Relaxed crystal structures

LaMgAlS4 (Ama2), relaxed in r2SCAN:
{"group": "Ama2", "cell": {"a": 10.073, "b": 9.972, "c": 6.387}, "sites": [["La", "4a", 0, 0, 0], ["Mg", "4b", 0.25, 0.1643, 0.4398], ["Al", "4b", 0.25, 0.2808, 0.9959], ["S", "8c", 0.0752, 0.264, 0.2162], ["S", "4b", 0.25, 0.9414, 0.2559], ["S", "4b", 0.25, 0.0901, 0.7995]]}

La2MgAl2S7 (P-421m), relaxed in r2SCAN:
{"group": "P-42_1m", "cell": {"a": 9.684, "c": 6.283}, "sites": [["La", "4e", 0.3387, 0.1613, 0.512], ["Mg", "2a", 0, 0, 0], ["Al", "4e", 0.1493, 0.3507, 0.9295], ["S", "2c", 0.5, 0, 0.214], ["S", "4e", 0.1401, 0.3599, 0.2809], ["S", "8f", 0.0786, 0.1657, 0.7454]]}

La2MgAl2S7 (P21), relaxed in r2SCAN:
{"group": "P2_1", "cell": {"a": 9.645, "b": 9.638, "c": 6.316, "beta": 92.14}, "sites": [["La", "2a", 0.0767, 0.165, 0.5328], ["La", "2a", 0.3979, 0.8623, 0.4891], ["Mg", "2a", 0.907, 0.3676, 0.9682], ["Al", "2a", 0.7382, 0.0188, 0.0126], ["Al", "2a", 0.6032, 0.6679, 0.9498], ["S", "2a", 0.7673, 0.5428, 0.8015], ["S", "2a", 0.8837, 0.3724, 0.3379], ["S", "2a", 0.6129, 0.6593, 0.3012], ["S", "2a", 0.8151, 0.1705, 0.775], ["S", "2a", 0.6376, 0.8696, 0.7854], ["S", "2a", 0.8968, 0.9309, 0.2374], ["S", "2a", 0.5839, 0.0941, 0.2453]]}

LaMgAlS4 (I222), relaxed in r2SCAN:
{"group": "I222", "cell": {"a": 7.141, "b": 7.294, "c": 6.148}, "sites": [["La", "2a", 0, 0, 0], ["Mg", "2d", 0, 0.5, 0], ["Al", "2b", 0.5, 0, 0], ["S", "8k", 0.1761, 0.3287, 0.2729]]}

LaMgAlS4 (Ama2), relaxed in PBEsol:
{"group": "Ama2", "cell": {"a": 9.921, "b": 9.825, "c": 6.353}, "sites": [["La", "4a", 0, 0, 0], ["Mg", "4b", 0.25, 0.334, 0.0673], ["Al", "4b", 0.25, 0.1337, 0.414], ["S", "8c", 0.0674, 0.2367, 0.2786], ["S", "4b", 0.25, 0.9346, 0.2255], ["S", "4b", 0.25, 0.0691, 0.7521]]}

MgAl2S4 (C2221), relaxed in PBEsol:
{"group": "C222_1", "cell": {"a": 9.257, "b": 8.486, "c": 7.887}, "sites": [["Mg", "4a", 0.1742, 0, 0], ["Al", "4a", 0.8275, 0, 0], ["Al", "4b", 0, 0.3354, 0.25], ["S", "8c", 0.9849, 0.206, 0.0026], ["S", "8c", 0.3093, 1.004, 0.2651]]}

MgAl2S4 (P21/m), relaxed in r2SCAN:
{"group": "P2_1/m", "cell": {"a": 6.482, "b": 3.672, "c": 12.35, "beta": 90.13}, "sites": [["Al", "2e", 0.2596, 0.25, 0.0011], ["Mg", "2e", 0.5754, 0.25, 0.2991], ["Al", "2e", 0.0927, 0.75, 0.2931], ["S", "2e", 0.5869, 0.25, 0.0994], ["S", "2e", 0.085, 0.75, 0.1026], ["S", "2e", 0.3961, 0.75, 0.3705], ["S", "2e", 0.9296, 0.25, 0.3539]]}

MgAl2S4 (Fd-3m), relaxed in PBEsol:
{"group": "Fd-3m", "origin": 2, "cell": {"a": 10.154}, "sites": [["Mg", "8a", 0.125, 0.125, 0.125], ["Al", "16d", 0.5, 0.5, 0.5], ["S", "32e", 0.262, 0.262, 0.262]]}

MgAl2S4 (R3m), relaxed in r2SCAN:
{"group": "R3m", "cell": {"a": 7.176, "c": 17.692}, "sites": [["Mg", "3a", 0, 0, 0.125], ["Mg", "3a", 0, 0, 0.5006], ["Al", "3a", 0, 0, 0.8833], ["Al", "9b", 0.4941, 0.5059, 0.0047], ["S", "3a", 0, 0, 0.2621], ["S", "3a", 0, 0, 0.7478], ["S", "9b", 0.1786, 0.8214, 0.0782], ["S", "9b", 0.825, 0.175, 0.9259]]}

MgAl2S4 (Pc), relaxed in PBEsol:
{"group": "Pn", "cell": {"a": 7.743, "b": 6.428, "c": 6.113, "beta": 90.2}, "sites": [["Mg", "2a", 0.25, 0.3328, 0], ["Al", "2a", 0.0028, 0.8259, 0.003], ["Al", "2a", 0.755, 0.3224, 0.0062], ["S", "2a", 0.0159, 0.8333, 0.373], ["S", "2a", 0.4878, 0.8458, 0.3707], ["S", "2a", 0.2567, 0.3387, 0.4039], ["S", "2a", 0.7534, 0.3047, 0.3768]]}
